Relaxed surfaces of RuFe4Si5 (Pmma)

Miller indices refer to the conventional cell with roughly a = 3.9 Å, b = 2.8 Å, c = 19.7 Å. A slab's termination, or an adsorbate's site, needn't be the most stable one. Unless it was free, the lattice is the bulk crystal's, which may come from another functional.

A (001) slab (8 Fe, 2 Ru and 10 Si atoms), relaxed in PBEsol:
20
Lattice="2.7829 0 0 0 3.9293 0 0 0 31.8352" pbc="T T F"
Si 1.391 0.982 7.149
Ru 0 2.947 7.323
Fe 0 0.982 9.305
Si 1.391 2.947 9.265
Si 1.391 0.982 11.146
Fe 0 2.947 11.193
Fe 0 0.982 13.076
Si 1.391 2.947 13.065
Si 1.391 0.982 14.964
Fe 0 2.947 14.972
Fe 0 0.982 16.863
Si 1.391 2.947 16.871
Si 1.391 0.982 18.771
Fe 0 2.947 18.759
Fe 0 0.982 20.642
Si 1.391 2.947 20.689
Fe 0 2.947 22.53
Si 1.391 0.982 22.571
Ru 0 0.982 24.512
Si 1.391 2.947 24.686

A (115) slab (48 Fe, 12 Ru and 60 Si atoms), relaxed in PBEsol:
120
Lattice="4.815 0 0 -1.5878 22.5854 0 0 0 24.4267" pbc="T T F"
Si 3.292 0.397 6.977
Si 1.577 3.02 7.122
Si 3.271 20.694 7.146
Ru 0.884 0.543 7.159
Ru 4.002 2.931 7.211
Si -0.016 5.249 7.258
Si 3.216 7.428 7.307
Si 1.614 9.638 7.338
Si 0.008 11.846 7.35
Si 1.626 16.257 7.332
Si 0.022 18.478 7.274
Fe 0.842 20.696 7.307
Fe 2.389 5.23 7.417
Si 3.224 14.057 7.355
Fe 2.429 18.47 7.408
Fe 0.807 7.43 7.461
Fe 4.019 9.634 7.479
Fe 2.417 11.848 7.495
Fe 0.817 14.053 7.499
Fe -0.784 16.265 7.479
Si 0.015 1.784 9.124
Si 0.037 21.904 9.077
Ru 2.415 1.776 9.23
Si 3.214 4.081 9.232
Si 1.623 19.595 9.202
Ru 2.454 21.987 9.181
Fe 0.778 4.049 9.284
Si 1.597 6.28 9.285
Fe 4.01 6.284 9.349
Si 0.004 8.509 9.311
Si 3.217 10.727 9.327
Si 1.616 12.951 9.34
Si 0.013 15.167 9.334
Si 3.223 17.398 9.3
Fe -0.787 19.623 9.283
Fe 2.412 8.504 9.375
Fe 0.81 10.729 9.392
Fe -0.791 12.949 9.403
Fe 2.422 15.171 9.402
Fe 0.818 17.382 9.36
Ru 0.796 0.611 11.213
Si 3.21 0.668 11.229
Si 1.598 2.946 11.216
Fe 4.008 2.922 11.218
Si -0.006 5.134 11.207
Fe 2.394 5.144 11.221
Fe 0.801 7.368 11.246
Si 3.21 7.373 11.233
Si 0.015 18.482 11.218
Fe 2.426 18.506 11.242
Ru 0.834 20.837 11.189
Si 3.234 20.766 11.16
Si 1.609 9.599 11.25
Fe 4.017 9.602 11.264
Si 0.01 11.831 11.267
Fe 2.417 11.829 11.279
Fe 0.819 14.06 11.295
Si 3.222 14.056 11.278
Fe -0.785 16.274 11.283
Si 1.619 16.291 11.279
Fe 0.796 4.028 13.144
Si 3.207 4.011 13.148
Si 1.603 6.246 13.149
Fe 4.006 6.241 13.132
Fe 2.408 8.472 13.148
Si -0.004 1.819 13.209
Fe 2.399 1.796 13.185
Si 0.001 8.471 13.159
Fe 0.808 10.7 13.162
Si 3.216 10.702 13.177
Fe -0.791 12.934 13.181
Si 1.616 12.928 13.193
Si 0.017 15.167 13.219
Fe 2.432 15.157 13.206
Fe 0.818 17.38 13.209
Si 3.227 17.356 13.211
Si 1.615 19.634 13.198
Ru -0.786 19.691 13.214
Ru 2.403 22.05 13.238
Si 0.003 22.121 13.266
Fe 2.404 5.13 15.024
Fe 0.801 7.353 15.023
Fe 4.016 9.573 15.035
Fe 0.797 0.678 15.144
Si 1.602 2.904 15.127
Fe 4.007 2.92 15.067
Si -0.003 5.135 15.093
Si 3.209 7.351 15.087
Si 1.608 9.575 15.1
Si 0.007 11.793 15.115
Fe 2.413 11.798 15.052
Fe 0.815 14.018 15.078
Si 3.228 14.022 15.142
Fe -0.768 16.253 15.142
Si 3.203 0.706 15.225
Si 1.611 16.221 15.194
Ru 2.41 18.526 15.197
Ru 0.784 20.9 15.246
Si -0.005 18.518 15.303
Si 3.2 20.983 15.35
Fe 0.794 4.037 16.948
Fe 4.009 6.249 16.928
Fe 2.408 8.454 16.931
Fe 0.806 10.668 16.947
Fe 2.396 1.832 17.019
Fe -0.796 12.872 16.966
Fe 2.436 15.072 17.009
Si 3.199 4.044 17.095
Si 1.602 6.245 17.072
Si 0.003 8.456 17.077
Si 3.212 10.664 17.088
Si 1.609 12.874 17.12
Fe 2.396 22.191 17.119
Si -0.012 1.824 17.153
Si 0.026 15.052 17.169
Ru 0.823 17.371 17.216
Si 3.248 17.282 17.305
Ru -0.873 19.758 17.267
Si -0.034 22.193 17.281
Si 1.534 19.905 17.449

A (100) slab (24 Fe, 6 Ru and 30 Si atoms), relaxed in PBEsol:
60
Lattice="2.7829 0 0 0 19.5233 0 0 0 24.2434" pbc="T T F"
Si 1.391 1.105 6.981
Si 1.391 16.443 7.144
Ru 0 18.508 7.143
Si 1.391 4.973 7.197
Si 1.391 8.802 7.241
Si 1.391 12.626 7.23
Fe 0 3.056 7.272
Fe 0 14.538 7.337
Fe 0 6.89 7.371
Fe 0 10.714 7.385
Ru 0 1.034 9.149
Si 1.391 3.073 9.139
Si 1.391 18.437 9.063
Si 1.391 6.884 9.211
Si 1.391 10.724 9.222
Si 1.391 14.569 9.182
Fe 0 16.488 9.2
Fe 0 4.965 9.255
Fe 0 8.799 9.294
Fe 0 12.649 9.282
Si 1.391 1.092 11.119
Fe 0 3.029 11.142
Si 1.391 4.94 11.146
Si 1.391 16.462 11.131
Ru 0 18.493 11.116
Fe 0 6.862 11.174
Si 1.391 8.795 11.161
Fe 0 10.727 11.176
Si 1.391 12.649 11.155
Fe 0 14.577 11.158
Ru 0 1.03 13.127
Si 1.391 3.061 13.113
Fe 0 4.946 13.085
Si 1.391 6.874 13.088
Fe 0 8.797 13.067
Si 1.391 10.728 13.083
Fe 0 12.662 13.069
Si 1.391 14.584 13.097
Fe 0 16.495 13.102
Si 1.391 18.431 13.124
Fe 0 10.724 14.949
Fe 0 3.035 15.043
Fe 0 6.875 14.961
Si 1.391 8.8 15.021
Si 1.391 12.64 15.032
Fe 0 14.559 14.989
Si 1.391 4.954 15.062
Si 1.391 16.451 15.104
Ru 0 18.489 15.094
Si 1.391 1.086 15.18
Fe 0 4.985 16.906
Fe 0 8.809 16.858
Fe 0 12.634 16.873
Si 1.391 6.897 17.014
Si 1.391 10.722 17.002
Si 1.391 14.551 17.046
Fe 0 16.468 16.971
Ru 0 1.016 17.101
Si 1.391 3.08 17.1
Si 1.391 18.419 17.262
